Relaxed crystal structures

Ba2FeGe2O7 (P-421m), relaxed in r2SCAN+U:
{"group": "P-42_1m", "cell": {"a": 8.515, "c": 5.493}, "sites": [["Ba", "4e", 0.1662, 0.6662, 0.4921], ["Fe", "2a", 0, 0, 0], ["Ge", "4e", 0.3615, 0.8615, 0.035], ["O", "2c", 0, 0.5, 0.842], ["O", "4e", 0.3643, 0.8643, 0.7209], ["O", "8f", 0.0794, 0.1879, 0.8186]]}

Fe(SO4)F (C2/c), relaxed in r2SCAN+U:
{"group": "C2/c", "cell": {"a": 7.345, "b": 7.091, "c": 7.378, "beta": 120.25}, "sites": [["Fe", "4b", 0, 0.5, 0], ["S", "4e", 0, 0.1148, 0.25], ["F", "4e", 0, 0.5835, 0.25], ["O", "8f", -0.0071, 0.2327, 0.0814], ["O", "8f", 0.8144, 0.9909, 0.162]]}

Fe2SiO4F (C2/c), relaxed in r2SCAN+U:
{"group": "C2/c", "cell": {"a": 7.516, "b": 7.517, "c": 7.677, "beta": 119.61}, "sites": [["Fe", "4b", 0, 0.5, 0], ["Fe", "4c", 0.25, 0.25, 0], ["Si", "4e", 0, 0.1273, 0.25], ["F", "4e", 0, 0.616, 0.25], ["O", "8f", 0.0485, 0.2526, 0.1051], ["O", "8f", 0.8025, 0.0009, 0.1157]]}

Fe2GeO4F (C2/c), relaxed in r2SCAN+U:
{"group": "C2/c", "cell": {"a": 7.774, "b": 7.708, "c": 7.738, "beta": 120.21}, "sites": [["Fe", "4b", 0, 0.5, 0], ["Fe", "4c", 0.25, 0.25, 0], ["Ge", "4e", 0, 0.1271, 0.25], ["F", "4e", 0, 0.6042, 0.25], ["O", "8f", 0.0353, 0.2552, 0.0839], ["O", "8f", 0.7931, 0.9923, 0.1165]]}

Fe2(PO4)Cl (I41/a), relaxed in r2SCAN+U:
{"group": "I4_1/a", "origin": 2, "cell": {"a": 5.321, "c": 15.127}, "sites": [["Fe", "8c", 0, 0, 0], ["P", "4b", 0, 0.25, 0.625], ["O", "16f", 0.012, 0.0138, 0.6854], ["Cl", "4a", 0, 0.25, 0.125]]}
